Relaxed structures from a DFT study of an As dangling bond (backed by one Al, one Ga and one In) near the interface of Al2O3 on As-terminated In0.5Ga0.5As(001)

They can include metastable forms and reference structures, such as a clean host or a free molecule. Learned potentials proposed many of the starting structures, and made any amorphous part.

A periodic cell (Al116As112Ga48H7In48O162, net moment 1 μB), relaxed in HSE06:
493
Lattice="11.849 11.7451 0 -11.849 11.7451 0 -0.5169 -0.4714 31.2563" pbc="T T T"
As 4.157 4.73 0.206
As -10.913 12.473 0.231
As 0.939 12.477 0.221
As -3.903 13.8 0.238
As 7.943 13.807 0.235
As 4.157 16.472 0.196
As -3.721 7.736 0.275
As -3.72 19.48 0.277
As -1.195 4.842 0.404
H 5.258 5.764 0.388
As -1.191 16.585 0.396
H 5.257 17.508 0.377
As 0.671 6.506 0.497
As 0.676 18.248 0.489
As -8.379 9.359 0.634
As 3.468 9.355 0.631
As -2.24 9.69 0.646
As 9.611 9.689 0.647
In -6.052 8.724 1.545
In 5.797 8.725 1.544
In -0.039 2.758 1.558
Ga -9.178 11.483 1.613
Ga 2.67 11.482 1.607
In -0.038 14.502 1.554
In -6.113 14.698 1.669
In 5.733 14.699 1.664
Ga -3.316 11.745 1.754
Ga 8.533 11.748 1.752
Ga 2.633 5.728 1.903
Ga -2.836 5.933 1.878
In -0.143 8.615 1.882
Ga 2.635 17.469 1.897
Ga -2.832 17.677 1.874
In -0.138 20.358 1.879
As -7.717 13.072 3.013
As 4.131 13.07 3.009
As -4.462 4.409 3.115
As -1.753 13.139 3.107
As 10.094 13.14 3.109
As -4.458 16.155 3.116
As 4.196 7.206 3.179
As -4.598 10.173 3.206
As 7.252 10.175 3.205
As 4.196 18.947 3.176
As 1.426 4.118 3.29
As 1.404 10.139 3.298
As 1.427 15.862 3.286
As 1.405 21.881 3.3
As -1.696 7.297 3.515
As -1.692 19.04 3.513
In -6.182 11.673 4.639
In 5.667 11.675 4.638
Ga -3.146 14.577 4.592
Ga 8.7 14.579 4.592
In 5.726 5.73 4.687
Ga 2.812 8.647 4.685
In -0.25 11.624 4.663
In 11.599 11.624 4.662
Ga -8.988 14.478 4.686
Ga 2.861 14.476 4.682
In 5.724 17.474 4.687
Ga 2.814 20.388 4.685
In -0.118 5.65 4.768
Ga -3.191 8.758 4.774
Ga 8.661 8.758 4.771
In -0.114 17.393 4.767
As -7.709 10.165 6.143
As 4.139 10.169 6.143
As -10.418 13.037 6.127
As 1.43 13.037 6.126
As -4.519 13.105 6.086
As 7.326 13.109 6.088
As -1.81 4.243 6.163
As 4.187 4.219 6.166
As -4.556 7.226 6.165
As 1.458 7.184 6.173
As -1.797 10.194 6.204
As 10.053 10.194 6.205
As -1.807 15.987 6.161
As 4.186 15.962 6.164
As 1.461 18.926 6.174
As -4.553 18.973 6.165
In -0.16 2.783 7.592
Ga 2.805 5.709 7.616
Ga -3.164 5.759 7.618
In -6.12 8.709 7.641
In -0.174 8.666 7.614
In 5.729 8.712 7.638
Ga -9.075 11.592 7.641
Ga 2.772 11.595 7.642
Ga -3.167 11.662 7.619
Ga 8.682 11.668 7.616
In -6.072 14.525 7.647
In -0.159 14.527 7.593
Ga -3.16 17.504 7.616
Ga 2.808 17.45 7.618
In -0.17 20.41 7.613
In 5.773 14.528 7.653
As -4.513 4.295 9.11
As 1.415 4.266 9.074
As -1.791 7.218 9.094
As 4.148 7.193 9.072
As -10.432 10.125 9.109
As 1.412 10.127 9.108
As -4.508 10.178 9.092
As 7.338 10.188 9.088
As -7.687 13.061 9.107
As -1.769 13.089 9.074
As 4.152 13.067 9.113
As 10.079 13.094 9.075
As -4.509 16.036 9.104
As 1.417 16.008 9.075
As 4.15 18.934 9.075
As -1.788 18.963 9.092
In -0.182 -0.125 10.549
Ga -3.113 2.829 10.539
Ga 2.791 2.811 10.545
In -0.212 5.71 10.544
Ga -3.113 14.567 10.537
In -0.208 17.454 10.542
In -6.136 5.747 10.587
In 5.716 5.746 10.573
Ga 2.78 8.626 10.556
Ga -3.147 8.714 10.575
Ga 8.706 8.725 10.563
In -6.082 11.614 10.605
In -0.186 11.618 10.555
In 5.763 11.622 10.603
Ga 2.78 14.557 10.561
Ga 2.784 20.367 10.558
As -4.54 7.235 12.028
As 1.375 7.166 12.012
As -7.65 10.058 12.002
As 4.187 10.072 11.997
As 10.091 10.181 12.05
As -10.454 13.128 11.999
As -4.471 13.143 12.026
As 1.374 13.133 12.017
As 7.373 13.153 12.026
As 1.373 18.913 12.012
As -4.539 18.989 12.001
As -1.755 4.224 12.061
As 4.142 4.256 12.059
As -1.759 10.173 12.057
As -1.752 15.966 12.053
As 4.135 16.005 12.073
Ga -9.04 11.596 13.317
Ga 2.794 11.599 13.326
Ga -3.182 5.718 13.426
Ga -3.174 17.481 13.391
Ga 2.691 5.677 13.497
In -0.175 8.657 13.508
Ga -3.078 11.729 13.506
Ga 8.772 11.738 13.496
In -6.045 14.588 13.547
Ga 2.679 17.427 13.51
In -0.173 20.411 13.503
In -0.146 2.801 13.607
In -6.087 8.656 13.616
In 5.762 8.663 13.584
In -0.184 14.537 13.636
In 5.801 14.59 13.556
As 1.431 10.245 14.833
As -10.41 10.251 14.823
As -7.659 12.968 14.797
As 4.15 13.007 14.805
As -1.851 7.144 14.885
As 4.024 7.147 14.932
As -4.41 10.264 14.923
As 7.414 10.28 14.896
As -1.862 18.907 14.868
As -4.493 16.161 15.015
As 4.017 18.886 14.955
As -1.7 1.353 15.149
As -4.532 4.418 15.064
As 1.419 4.244 15.152
As -1.735 13.076 15.191
As 1.387 15.996 15.155
Ga -3.038 8.77 16.339
Ga 8.802 8.798 16.311
Ga -8.989 8.884 16.307
Ga 2.859 8.87 16.302
In -6.136 11.571 16.418
In 5.637 11.556 16.376
Ga -9.022 14.25 16.4
Ga 2.786 14.278 16.427
Ga -3.132 2.942 16.476
In -0.296 5.787 16.493
In 5.595 5.757 16.499
Ga -3.18 14.665 16.513
In -0.323 17.548 16.486
In -11.914 11.527 16.608
In -0.08 11.51 16.627
In 5.521 17.471 16.577
As -5.265 7.979 17.517
As 0.756 7.985 17.518
As 6.603 7.991 17.514
As 0.749 19.743 17.503
H 8.443 12.079 17.735
As -7.238 15.314 17.715
As -9.7 12.32 17.784
As 2.132 12.321 17.789
As 7.335 13.115 17.765
As -4.929 13.528 17.761
As 4.579 15.262 17.769
As -1.186 9.47 17.947
As -7.137 9.619 17.879
As 4.707 9.603 17.87
As -1.191 21.233 17.918
As -1.861 16.268 18.246
As -1.841 4.51 18.252
H 1.085 7.681 18.964
H 1.059 19.445 18.955
Al 3.009 15.7 19.442
Al 3.032 3.928 19.451
O -2.335 11.583 19.641
O 9.608 11.508 19.749
O 1.428 4.648 19.761
O -4.965 5.895 19.827
O 1.409 16.41 19.751
O -4.965 17.647 19.831
Al -0.149 3.74 19.87
Al -4.933 7.84 19.908
Al 6.922 7.845 19.911
O -0.029 13.711 19.941
Al -0.17 15.502 19.856
O 0.008 1.954 19.968
Al -3.208 5.713 19.972
Al -3.209 17.461 19.979
Al -10.264 12.788 20.08
Al 1.549 12.805 20.073
Al -4.431 13.511 20.135
O -4.916 9.608 20.194
O 6.947 9.616 20.195
Al 7.475 13.488 20.192
O 4.528 12.102 20.31
O -3.076 7.488 20.389
O -7.389 12.077 20.355
Al -1.503 12.829 20.445
O -3.072 19.235 20.403
Al -1.438 1.05 20.506
O -2.706 2.335 20.524
Al -3.546 10.699 20.459
Al 8.335 10.674 20.518
O -2.767 14.111 20.502
O 3.834 5.156 20.561
Al -6.256 10.803 20.588
Al 5.629 10.822 20.613
O -9.084 14.235 20.645
O 3.822 16.908 20.563
Al 4.505 13.713 20.748
O 2.743 14.246 20.659
O 6.106 14.538 20.705
O -5.799 14.531 20.753
Al -6.37 5.742 20.873
Al 5.483 5.746 20.88
O -4.769 11.926 20.879
O 7.127 11.912 20.944
Al -7.368 13.67 20.852
Al 2.143 5.833 21.04
Al 2.131 17.584 21.044
O -6.397 7.506 21.086
O 5.457 7.513 21.089
O -10.72 11.617 21.28
O 1.125 11.631 21.275
O 2.641 7.516 21.402
O 2.632 19.262 21.408
O -0.69 3.861 21.596
O -3.096 4.96 21.601
O 0.401 6.383 21.591
Al -2.02 8.27 21.641
O -0.705 15.603 21.584
O -3.104 16.712 21.61
O 0.39 18.127 21.601
Al -2.013 19.995 21.667
O -0.312 8.886 21.836
O -2.702 9.919 21.814
O -0.312 20.626 21.849
O 9.134 9.879 21.881
Al -2.505 3.325 22.015
Al -7.706 8.311 22.009
Al 4.146 8.319 22.005
O -7.118 10.025 22.012
O 4.736 10.037 22.008
Al -2.528 15.068 22.009
O -1.376 12.506 22.229
O -1.346 0.744 22.286
O -5.6 5.124 22.4
Al 1.082 7.851 22.373
Al 0.642 10.4 22.351
O -5.608 16.876 22.414
Al 1.079 19.591 22.39
Al 0.641 22.14 22.367
O 1.997 4.774 22.512
O 4.422 14.399 22.489
Al -5.675 15.077 22.484
Al 6.186 15.069 22.455
O 1.989 16.503 22.495
Al 0.195 4.991 22.63
O 7.802 14.296 22.643
O -7.456 14.397 22.55
Al 0.191 16.721 22.624
O -4.059 14.311 22.663
Al 2.716 14.934 22.707
Al 2.711 3.221 22.796
Al -3.921 5.896 22.913
Al -3.924 17.638 22.927
O -2.585 7.183 22.965
O -9.928 9.391 23.033
O 1.924 9.399 23.016
O -2.587 18.918 22.991
Al -2.123 10.887 23.172
Al 9.73 10.852 23.226
Al -0.431 1.848 23.336
O 1.241 2.432 23.322
Al -0.435 13.59 23.294
O 1.242 14.168 23.279
Al -7.059 10.973 23.572
Al 4.793 10.978 23.572
O -1.741 3.003 23.673
O -7.747 7.716 23.714
O 4.1 7.723 23.712
O -5.961 12.496 23.749
O 5.893 12.491 23.747
O -1.745 14.741 23.659
O -0.454 10.756 23.786
O -0.446 22.468 23.822
O -3.381 11.779 23.999
O 8.466 11.768 24.016
Al -4.382 13.234 24.021
Al 7.471 13.229 24.014
O 1.233 7.303 24.075
O -8.311 12.253 24.124
O 3.539 12.258 24.104
O 1.238 19.031 24.085
O -4.763 7.044 24.23
O -0.4 5.174 24.319
O -5.736 14.901 24.331
O 6.124 14.894 24.306
O -0.404 16.908 24.311
O -4.769 18.781 24.25
O -3.526 4.858 24.379
O -5.72 10.01 24.361
O 6.123 10.005 24.368
Al -7.217 13.681 24.448
Al 4.635 13.686 24.422
O -3.531 16.598 24.389
Al 2.574 8.573 24.546
O -2.808 9.445 24.476
O 9.037 9.438 24.523
O 3.213 3.298 24.64
Al -3.046 7.726 24.605
Al -9.271 8.56 24.555
O 3.222 15.037 24.595
Al -3.053 19.462 24.629
Al -6.46 7.176 24.779
Al 5.38 7.18 24.785
O -8.084 9.96 24.845
O 3.758 9.969 24.839
Al -1.885 4.29 24.896
Al -4.136 10.451 24.936
Al -1.887 16.023 24.887
O -0.028 1.387 25.008
Al 7.701 10.449 24.955
O -0.025 13.146 24.975
Al -5.169 4.635 25.089
Al -5.173 16.391 25.106
Al 1.521 2.376 25.226
Al 1.529 14.134 25.181
O 5.099 5.478 25.269
Al 0.811 6.107 25.316
O 5.109 17.216 25.251
Al 0.822 17.815 25.316
Al -11.979 11.45 25.399
Al -0.134 11.467 25.373
Al -8.824 11.437 25.672
Al 3.016 11.449 25.655
Al 3.59 4.614 25.823
O -3.957 13.406 25.81
O 7.897 13.41 25.805
Al 3.596 16.349 25.79
O 2.46 5.895 25.942
O -2.272 7 25.943
O -10.493 10.735 25.938
O 1.347 10.739 25.915
O 2.481 17.641 25.934
Al -6.524 9.839 25.979
Al 5.309 9.843 25.985
O -2.278 18.729 25.96
O 4.938 13.72 26.248
O 0.991 15.429 26.217
O 0.975 3.661 26.255
O -6.518 8.082 26.309
O 5.317 8.086 26.313
O 2.222 8.434 26.301
O -9.387 13.033 26.288
O 2.455 13.046 26.262
O -6.913 13.717 26.268
O 2.227 20.176 26.311
O -1.99 3.451 26.444
O -1.988 15.192 26.439
O -1.517 11.797 26.472
O 10.324 11.785 26.484
Al -2.326 1.663 26.6
O -4.727 10.238 26.575
O 7.099 10.245 26.59
Al -2.329 13.41 26.599
Al 6.552 14.084 26.748
O 6.819 15.846 26.738
Al -5.297 14.086 26.756
O -5.033 15.847 26.751
O 0.294 6.714 26.904
O -7.423 11.1 26.868
O 4.407 11.109 26.865
O 0.303 18.441 26.901
Al -1.267 7.554 27.242
Al -1.251 19.285 27.238
O -0.704 9.251 27.261
Al 1.135 9.554 27.326
O -0.701 20.986 27.265
Al 1.139 21.291 27.34
O 3.506 15.595 27.436
O 3.504 3.85 27.459
Al 2.142 6.986 27.467
Al -8.353 13.774 27.541
Al 3.496 13.776 27.517
Al 2.152 18.723 27.463
Al 1.106 3.647 27.986
Al -6.641 7.611 28.043
Al 5.204 7.612 28.047
Al -1.214 10.829 27.976
Al 10.626 10.815 27.987
Al 1.112 15.398 27.956
O 3.828 6.522 28.244
Al -4.148 10.011 28.239
O 3.836 18.266 28.241
Al -2.159 3.703 28.299
Al -5.092 4.844 28.337
Al 7.684 10.015 28.252
Al -2.156 15.451 28.295
O -2.476 1.929 28.367
O -5.258 6.578 28.429
O 6.584 6.576 28.433
O -3.439 8.458 28.376
O 8.39 8.463 28.39
O -11.385 11.115 28.379
O 0.474 11.125 28.364
O -2.474 13.677 28.366
O -4.95 13.767 28.42
O 6.897 13.769 28.412
Al -5.093 16.588 28.351
O 1.856 2.12 28.622
O 1.783 8.452 28.643
Al -7.092 11.209 28.631
Al 4.75 11.22 28.628
O 1.854 13.87 28.598
O -0.499 4.094 28.684
O 1.678 5.282 28.706
O -2.795 11.114 28.699
O 9.044 11.111 28.707
O -0.491 15.843 28.662
O 1.688 17.025 28.692
O 1.785 20.183 28.651
O -3.387 4.907 28.753
O -1.509 6.749 28.827
O -7.139 9.15 28.776
O 4.707 9.155 28.773
O -3.384 16.655 28.754
O -1.505 18.497 28.827
O -7.393 13.071 28.897
O 4.452 13.082 28.882
Al 3.61 4.889 28.976
O -5.294 11.165 28.989
O 6.543 11.175 28.998
Al 3.616 16.628 28.959
Al -3.409 6.854 29.099
Al -3.408 18.602 29.098
O -8.867 11.03 29.17
O 2.984 11.039 29.179
Al -3.855 12.543 29.19
Al 7.992 12.548 29.191
O -6.424 15.834 29.214
O 5.423 15.837 29.198
Al -0.091 5.723 29.345
Al -10.293 12.19 29.347
Al 1.559 12.201 29.338
Al -0.083 17.468 29.334
Al -8.782 9.271 29.576
Al 3.065 9.278 29.574
Al -6.179 14.091 29.69
Al 5.666 14.095 29.681
H -2.356 9.438 30.469
H -2.356 21.179 30.47

A periodic cell (Al116As112Ga48H7In48O162, charge -1), relaxed in HSE06:
493
Lattice="11.849 11.7451 0 -11.849 11.7451 0 -0.5169 -0.4714 31.2563" pbc="T T T"
As 4.156 4.721 0.195
As -10.91 12.476 0.222
As 0.938 12.471 0.223
As -3.902 13.806 0.239
As 7.946 13.808 0.232
As 4.156 16.467 0.196
As -3.724 7.729 0.272
As -3.725 19.474 0.273
As -1.202 4.826 0.392
H 5.255 5.755 0.387
As -1.2 16.571 0.394
H 5.256 17.501 0.389
As 0.665 6.49 0.486
As 0.665 18.238 0.487
As -8.384 9.352 0.633
As 3.465 9.35 0.628
As -2.243 9.682 0.647
As 9.605 9.682 0.645
In -6.057 8.715 1.546
In 5.791 8.713 1.544
In -0.046 2.749 1.557
Ga -9.185 11.476 1.611
Ga 2.665 11.473 1.609
In -0.044 14.492 1.557
Ga 8.528 11.74 1.748
In -6.121 14.689 1.664
In 5.728 14.689 1.663
Ga -3.32 11.74 1.752
Ga 2.627 5.713 1.893
Ga -2.841 5.92 1.87
In -0.147 8.599 1.879
Ga 2.627 17.46 1.894
Ga -2.84 17.665 1.871
In -0.148 20.345 1.879
As -7.724 13.061 3.01
As 4.125 13.06 3.008
As -4.468 4.399 3.114
As -1.759 13.129 3.109
As 10.089 13.129 3.106
As -4.468 16.144 3.114
As 4.189 7.19 3.173
As -4.602 10.165 3.204
As 7.246 10.165 3.2
As 4.188 18.937 3.175
As 1.42 4.108 3.286
As 1.397 10.125 3.296
As 1.421 15.853 3.286
As 1.395 21.872 3.297
As -1.702 7.281 3.511
As -1.702 19.027 3.511
In -6.191 11.661 4.639
In 5.659 11.66 4.636
Ga -3.156 14.565 4.592
Ga 8.693 14.564 4.59
In 5.714 5.716 4.686
Ga 2.805 8.63 4.682
In -0.258 11.608 4.664
In 11.589 11.61 4.663
Ga -8.998 14.465 4.683
Ga 2.852 14.464 4.684
In 5.715 17.461 4.686
Ga 2.803 20.378 4.683
In -0.125 5.634 4.768
Ga -3.198 8.743 4.772
Ga 8.649 8.744 4.769
In -0.125 17.381 4.768
As -7.72 10.153 6.141
As 4.133 10.15 6.139
As -10.429 13.024 6.124
As 1.422 13.024 6.125
As -4.529 13.092 6.085
As 7.322 13.089 6.083
As -1.817 4.226 6.159
As 4.176 4.204 6.164
As -4.565 7.214 6.163
As 1.452 7.168 6.17
As -1.805 10.178 6.204
As 10.041 10.179 6.202
As 4.177 15.949 6.165
As -1.817 15.973 6.161
As 1.449 18.916 6.171
As -4.565 18.959 6.162
In -0.171 2.766 7.597
Ga -3.173 5.741 7.615
Ga 2.795 5.692 7.619
In -0.182 8.648 7.614
In -6.133 8.695 7.642
In 5.717 8.693 7.642
Ga -9.088 11.58 7.642
Ga -3.179 11.647 7.621
Ga 2.765 11.576 7.639
Ga 8.671 11.645 7.622
In -6.085 14.51 7.649
In -0.171 14.511 7.596
In 5.768 14.508 7.645
Ga 2.793 17.438 7.618
Ga -3.175 17.488 7.618
In -0.186 20.396 7.614
As 1.404 4.25 9.075
As -4.524 4.275 9.103
As -1.8 7.197 9.087
As 4.138 7.173 9.075
As -10.45 10.111 9.105
As 1.406 10.109 9.104
As -4.523 10.165 9.092
As 7.328 10.161 9.095
As -7.702 13.046 9.107
As 4.154 13.043 9.102
As -1.782 13.075 9.074
As 10.069 13.072 9.076
As -4.525 16.022 9.104
As 1.404 15.996 9.074
As -1.804 18.948 9.09
As 4.134 18.922 9.074
Ga -3.127 2.808 10.538
In -0.223 5.694 10.55
Ga 2.783 14.537 10.543
Ga -3.132 14.551 10.541
In -0.228 17.441 10.547
Ga 2.777 2.795 10.553
In 5.699 5.723 10.586
Ga 2.769 8.606 10.56
Ga -3.158 8.693 10.568
Ga 8.687 8.691 10.582
In -6.097 11.602 10.611
In -0.196 11.599 10.551
In 5.752 11.597 10.61
In 11.654 11.6 10.561
In 5.699 17.472 10.579
Ga 2.764 20.357 10.56
As 1.364 7.149 12.016
As -4.556 7.214 12.009
As -7.675 10.049 11.998
As 4.183 10.04 12.005
As -1.772 10.15 12.039
As -10.467 13.11 12.006
As -4.489 13.13 12.029
As 1.389 13.108 11.988
As 7.36 13.132 12.028
As -4.55 18.944 12.028
As 1.359 18.895 12.013
As -1.77 4.203 12.056
As 4.127 4.232 12.07
As 10.074 10.156 12.056
As -1.771 15.95 12.051
As 4.123 15.985 12.064
Ga -9.048 11.587 13.34
Ga 2.789 11.576 13.324
Ga -3.195 5.707 13.413
Ga -3.207 17.415 13.442
Ga 2.674 5.657 13.51
In -0.188 8.648 13.507
Ga -3.09 11.697 13.498
Ga 8.753 11.714 13.505
Ga 2.668 17.405 13.512
In -0.194 20.382 13.513
In -0.165 2.782 13.61
In -6.102 8.643 13.596
In 5.745 8.619 13.606
In -0.164 14.518 13.59
In -6.067 14.559 13.572
In 5.788 14.575 13.557
As -10.435 10.232 14.824
As 1.42 10.237 14.832
As -7.692 12.97 14.835
As 4.137 12.992 14.806
As -1.887 7.148 14.868
As -4.488 10.276 14.89
As 7.395 10.251 14.903
As -1.882 18.869 14.877
As 4.008 18.869 14.938
As 4.015 7.102 14.962
As -4.548 4.411 15.056
As -1.711 13.074 15.106
As 1.371 15.978 15.147
As -4.533 16.096 15.09
As -1.718 1.332 15.153
As 1.384 4.23 15.156
Ga -3.088 8.807 16.291
Ga 2.836 8.847 16.296
Ga 8.775 8.757 16.318
Ga -8.993 8.872 16.293
In 5.615 11.533 16.379
Ga -9.062 14.252 16.441
Ga 2.77 14.265 16.431
Ga -3.152 2.932 16.468
In -0.331 5.792 16.472
In -6.142 11.636 16.492
Ga -3.226 14.517 16.533
In -0.349 17.51 16.506
In 5.525 5.676 16.587
In -11.937 11.498 16.622
In -0.121 11.522 16.602
In 5.514 17.476 16.579
As -5.28 7.986 17.509
As 0.722 7.986 17.493
As 6.566 7.956 17.514
As 0.735 19.715 17.492
H 8.424 12.072 17.733
As -9.728 12.295 17.797
As 2.103 12.31 17.785
As -4.209 12.767 17.818
As 7.314 13.107 17.761
As -7.268 15.213 17.799
As 4.565 15.263 17.765
As -1.229 9.475 17.895
As -7.169 9.607 17.859
As 4.682 9.582 17.873
As -1.212 21.194 17.916
As -1.862 4.517 18.246
As -1.873 16.226 18.263
H 1.034 7.683 18.944
H 1.048 19.424 18.946
Al 3 3.971 19.436
Al 3.011 15.71 19.45
O 9.604 11.514 19.741
O 1.403 4.677 19.761
O -4.968 5.914 19.828
O -2.117 11.437 19.821
O 1.415 16.422 19.767
O -4.96 17.652 19.838
Al -0.168 3.757 19.863
Al 6.922 7.844 19.909
Al -4.933 7.868 19.904
Al -0.167 15.509 19.876
O -0.004 1.97 19.965
Al -3.214 5.729 19.972
O 0.007 13.725 19.986
Al -3.203 17.456 19.978
Al -10.278 12.806 20.084
Al 1.566 12.803 20.084
Al -4.384 13.488 20.09
O -4.9 9.637 20.188
O 6.946 9.618 20.188
Al 7.469 13.49 20.186
O -7.314 12.119 20.321
O 4.527 12.108 20.315
O -3.078 7.5 20.405
O -3.07 19.236 20.404
Al -1.445 1.058 20.498
O -2.715 2.339 20.522
Al -3.499 10.698 20.488
Al 8.334 10.676 20.511
Al -1.438 12.813 20.514
O -2.719 14.075 20.537
O 3.823 5.178 20.561
Al 5.627 10.825 20.61
Al -6.192 10.857 20.632
O 3.829 16.922 20.569
Al -7.323 13.745 20.714
O -9.105 14.257 20.671
O 2.753 14.255 20.669
O 6.108 14.543 20.71
O -5.715 14.554 20.704
Al 4.509 13.721 20.753
Al -6.367 5.765 20.878
Al 5.482 5.75 20.881
O 7.127 11.914 20.942
Al 2.136 5.851 21.049
O -4.698 11.935 20.958
O -6.389 7.528 21.095
O 5.456 7.518 21.091
Al 2.139 17.597 21.052
O -10.726 11.638 21.287
O 1.141 11.635 21.296
O 2.633 7.532 21.41
O 2.64 19.278 21.411
O -0.698 3.869 21.592
O -3.1 4.965 21.596
O 0.398 6.389 21.608
O -0.693 15.616 21.608
O -3.097 16.709 21.612
O 0.4 18.141 21.612
Al -2.031 8.272 21.674
Al -2.008 20.001 21.66
O -0.307 20.641 21.848
O -0.321 8.891 21.851
O -2.749 9.887 21.898
O 9.137 9.886 21.876
Al -2.507 3.33 22.012
Al -7.699 8.34 22.005
Al 4.146 8.326 22.005
O 4.736 10.045 22.01
O -7.104 10.055 22.014
Al -2.514 15.067 22.021
O -1.35 0.748 22.278
O -1.348 12.513 22.304
O -5.599 5.135 22.404
Al 1.075 7.857 22.39
Al -11.206 10.409 22.366
Al 0.637 10.405 22.364
O -5.599 16.878 22.411
Al 1.087 19.609 22.387
O 2.001 4.763 22.497
O -7.414 14.407 22.48
O 4.427 14.408 22.498
Al -5.649 15.07 22.454
Al 6.188 15.079 22.459
O 2 16.519 22.509
Al 0.205 4.983 22.629
O 7.803 14.305 22.647
Al 0.2 16.739 22.639
Al 2.724 3.185 22.682
O -4.036 14.32 22.691
Al 2.722 14.946 22.714
Al -3.916 5.892 22.913
Al -3.918 17.645 22.919
O -2.593 7.174 22.99
O -9.92 9.412 23.028
O 1.918 9.403 23.033
O -2.57 18.921 22.987
Al -2.112 10.901 23.191
Al 9.735 10.865 23.216
Al -0.422 1.854 23.319
O 1.251 2.432 23.285
Al -0.422 13.619 23.335
O 1.254 14.184 23.302
Al -7.048 10.988 23.577
Al 4.796 10.988 23.572
O -1.736 3.002 23.669
O -7.745 7.738 23.713
O 4.105 7.732 23.712
O -1.731 14.766 23.685
O -0.451 10.73 23.817
O -5.95 12.495 23.764
O 5.899 12.502 23.753
O -0.442 22.483 23.82
O -3.374 11.766 24.035
O 8.472 11.777 24.016
Al -4.369 13.225 24.024
Al 7.478 13.238 24.016
O 1.242 7.296 24.087
O -8.306 12.268 24.111
O 3.546 12.267 24.113
O 1.24 19.06 24.088
O 7.089 7.062 24.231
O -0.392 5.17 24.314
O -4.769 7.011 24.269
O -5.74 14.906 24.316
O 6.126 14.912 24.314
O -0.394 16.932 24.328
O -3.518 4.85 24.372
O -5.72 10.004 24.37
O 6.129 10.016 24.365
Al -7.208 13.697 24.422
Al 4.642 13.698 24.429
O -3.527 16.62 24.396
Al 2.58 8.573 24.55
O 9.046 9.446 24.517
O 3.229 3.297 24.597
Al -3.049 7.703 24.637
Al -9.267 8.584 24.552
O -2.808 9.417 24.551
O 3.23 15.043 24.607
Al -3.044 19.469 24.619
Al -6.472 7.185 24.787
Al 5.392 7.189 24.776
O -8.083 9.98 24.847
O 3.765 9.975 24.841
Al -1.88 4.292 24.89
Al 7.709 10.454 24.949
Al -1.884 16.05 24.902
O -0.006 1.408 24.992
Al -4.136 10.434 24.955
O -0.008 13.147 25
Al -5.17 4.668 25.083
Al -5.172 16.385 25.091
Al 1.55 2.401 25.182
Al 1.546 14.136 25.197
O 5.112 5.487 25.256
Al 0.831 6.079 25.318
O 5.093 17.226 25.258
Al 0.821 17.854 25.321
Al -11.966 11.475 25.39
Al -0.127 11.466 25.387
Al -8.822 11.46 25.663
Al 3.026 11.453 25.662
Al 3.601 4.611 25.789
O -3.946 13.421 25.813
O 7.905 13.422 25.805
Al 3.588 16.357 25.799
O 2.489 5.906 25.937
O -10.487 10.748 25.933
O 1.357 10.747 25.932
O 2.473 17.651 25.943
O -2.265 6.958 25.962
Al 5.318 9.849 25.981
Al -6.532 9.851 25.987
O -2.269 18.743 25.958
O 1.004 3.692 26.22
O 1.002 15.422 26.236
O -6.53 8.093 26.316
O 5.328 8.093 26.309
O 2.233 8.442 26.307
O 2.47 13.047 26.277
O -9.386 13.055 26.272
O -6.907 13.723 26.256
O 4.946 13.73 26.255
O 2.232 20.188 26.31
O -1.977 3.458 26.442
O -1.51 11.804 26.485
O 10.341 11.807 26.481
O -1.982 15.207 26.451
Al -2.32 1.677 26.598
O 7.111 10.248 26.585
O -4.747 10.251 26.593
Al -2.32 13.421 26.603
Al -5.294 14.091 26.749
Al 6.561 14.107 26.739
O -5.032 15.853 26.743
O 6.824 15.868 26.733
O 0.313 6.703 26.906
O -7.433 11.114 26.873
O 4.421 11.113 26.867
O 0.305 18.461 26.914
Al -1.246 7.544 27.235
Al -1.255 19.304 27.244
O -0.697 9.247 27.263
Al 1.143 9.556 27.332
O -0.697 21.002 27.268
Al 1.144 21.305 27.335
O 3.516 3.858 27.439
O 3.512 15.602 27.446
Al 2.162 6.991 27.46
Al -8.342 13.784 27.521
Al 3.508 13.783 27.525
Al 2.157 18.738 27.467
Al 1.121 3.659 27.958
Al -6.638 7.622 28.048
Al 5.214 7.621 28.041
Al -1.214 10.824 27.981
Al 10.638 10.835 27.982
Al 1.119 15.399 27.97
O 3.842 6.532 28.246
Al 7.697 10.023 28.246
O 3.838 18.277 28.249
Al -2.148 3.716 28.295
Al -5.086 4.855 28.335
Al -4.157 10.022 28.251
Al -2.151 15.458 28.303
Al -5.087 16.596 28.338
O -2.468 1.941 28.366
O -5.256 6.587 28.428
O 6.595 6.585 28.425
O -3.448 8.47 28.388
O 8.404 8.471 28.388
O -11.372 11.13 28.373
O 0.474 11.119 28.375
O -2.47 13.684 28.372
O -4.947 13.777 28.416
O 6.905 13.784 28.406
O 1.861 2.132 28.606
O 1.792 8.451 28.646
Al -7.091 11.226 28.633
Al 4.76 11.224 28.628
O 1.861 13.872 28.613
O 1.79 20.201 28.65
O -0.483 4.106 28.663
O -3.379 4.919 28.748
O 1.696 5.285 28.696
O -2.796 11.119 28.703
O 9.055 11.123 28.699
O -0.486 15.85 28.672
O 1.692 17.032 28.7
O -1.498 6.758 28.827
O -7.134 9.162 28.781
O 4.717 9.161 28.774
O -3.382 16.662 28.753
O -1.504 18.504 28.829
O -7.391 13.088 28.89
O 4.463 13.085 28.888
Al 3.621 4.892 28.959
O -5.296 11.181 29.002
O 6.555 11.182 28.993
Al 3.62 16.638 28.964
Al -3.402 6.862 29.094
Al -3.406 18.607 29.096
O -8.859 11.045 29.185
O 2.991 11.042 29.178
Al -3.85 12.555 29.19
Al 7.998 12.559 29.183
O -6.419 15.846 29.206
O 5.432 15.847 29.202
Al -0.072 5.732 29.326
Al -10.284 12.208 29.341
Al 1.563 12.2 29.341
Al -0.076 17.479 29.328
Al -8.777 9.284 29.579
Al 3.074 9.281 29.573
Al -6.176 14.104 29.684
Al 5.677 14.105 29.678
H -2.359 9.429 30.47
H -2.359 21.174 30.469
